Relaxed structures from a DFT study of the gas-phase ligand exchange Ru(EtCp)(dmpd) + AlH3 → RuH(EtCp) + AlH2(dmpd); dmpd: 2,4-dimethylpentadienyl

They can include metastable forms and fragments. Learned potentials proposed many of the starting structures.

A free molecule (1 Al, 7 C and 13 H atoms, singlet), relaxed in ωB97X-D3(BJ):
21
pbc="F F F"
Al -0.303 1.29 1.508
C 0.84 -0.723 1.607
H 1.753 -0.166 1.389
H 0.726 -1.11 2.624
C 0.035 -1.191 0.604
C -1.033 -2.214 0.893
H -2.019 -1.828 0.594
H -1.061 -2.492 1.956
H -0.836 -3.12 0.297
C 0.09 -0.713 -0.779
H -0.262 -1.419 -1.539
C 0.335 0.571 -1.151
C 0.687 1.659 -0.186
H 0.497 2.645 -0.64
H 1.763 1.634 0.065
C 0.145 0.971 -2.592
H -0.14 0.123 -3.233
H -0.637 1.745 -2.662
H 1.072 1.421 -2.984
H -1.864 0.988 1.348
H 0.21 1.927 2.881

An intermediate (1 Al, 14 C, 23 H and 1 Ru atoms, singlet), relaxed in ωB97X-D3(BJ):
39
pbc="F F F"
Ru 0.371 0.579 0.982
C 2.247 0.216 -0.04
H 2.963 -0.208 0.671
H 2.621 1.086 -0.578
C 1.308 -0.645 -0.652
C 1.362 -2.123 -0.286
H 0.364 -2.587 -0.308
H 1.989 -2.653 -1.025
H 1.805 -2.285 0.706
C 0.798 -0.457 -2.048
H 0.571 -1.408 -2.544
C 0.591 0.653 -2.787
C 0.773 2.067 -2.307
H 0.482 2.785 -3.089
H 1.833 2.274 -2.072
C 0.056 0.515 -4.194
H -0.898 1.062 -4.3
H 0.757 0.961 -4.92
H -0.116 -0.535 -4.474
C -2.733 -1.631 0.808
H -2.309 -2.594 1.136
H -3.786 -1.809 0.541
H -2.191 -1.316 -0.097
C -2.623 -0.569 1.9
H -3.11 0.363 1.572
H -3.17 -0.902 2.8
C -1.212 -0.245 2.315
C -0.755 1.028 2.794
H -1.372 1.916 2.926
C 0.633 0.893 3.15
H 1.268 1.676 3.561
C 1.03 -0.439 2.862
H 2.025 -0.856 3.014
C -0.109 -1.144 2.35
H -0.136 -2.192 2.063
Al -0.211 2.289 -0.615
H 0.937 2.113 0.771
H -0.8 0.644 -0.176
H -1.25 3.478 -0.407
